Relaxed crystal structures

K2Pd (I4/mmm), relaxed in r2SCAN:
{"group": "I4/mmm", "cell": {"a": 4.38, "c": 10.174}, "sites": [["Pd", "2a", 0, 0, 0], ["K", "4e", 0, 0, 0.3494]]}

Ba2Hg (I4/mmm), relaxed in PBEsol:
{"group": "I4/mmm", "cell": {"a": 4.145, "c": 14.83}, "sites": [["Hg", "2a", 0, 0, 0], ["Ba", "4e", 0, 0, 0.3709]]}

BaTe2 (I4/mmm), relaxed in PBEsol:
{"group": "I4/mmm", "cell": {"a": 4.582, "c": 10.91}, "sites": [["Ba", "2a", 0, 0, 0], ["Te", "4e", 0, 0, 0.3715]]}

CrGe2 (I4/mmm), relaxed in r2SCAN:
{"group": "I4/mmm", "cell": {"a": 3.369, "c": 8.124}, "sites": [["Cr", "2a", 0, 0, 0], ["Ge", "4e", 0, 0, 0.3368]]}

CrGe2 (I4/mmm), no spin, relaxed in r2SCAN:
{"group": "I4/mmm", "cell": {"a": 3.204, "c": 7.954}, "sites": [["Cr", "2a", 0, 0, 0], ["Ge", "4e", 0, 0, 0.3405]]}

Ca2Sn (I4/mmm), relaxed in r2SCAN:
{"group": "I4/mmm", "cell": {"a": 4.352, "c": 9.701}, "sites": [["Sn", "2a", 0, 0, 0], ["Ca", "4e", 0, 0, 0.343]]}
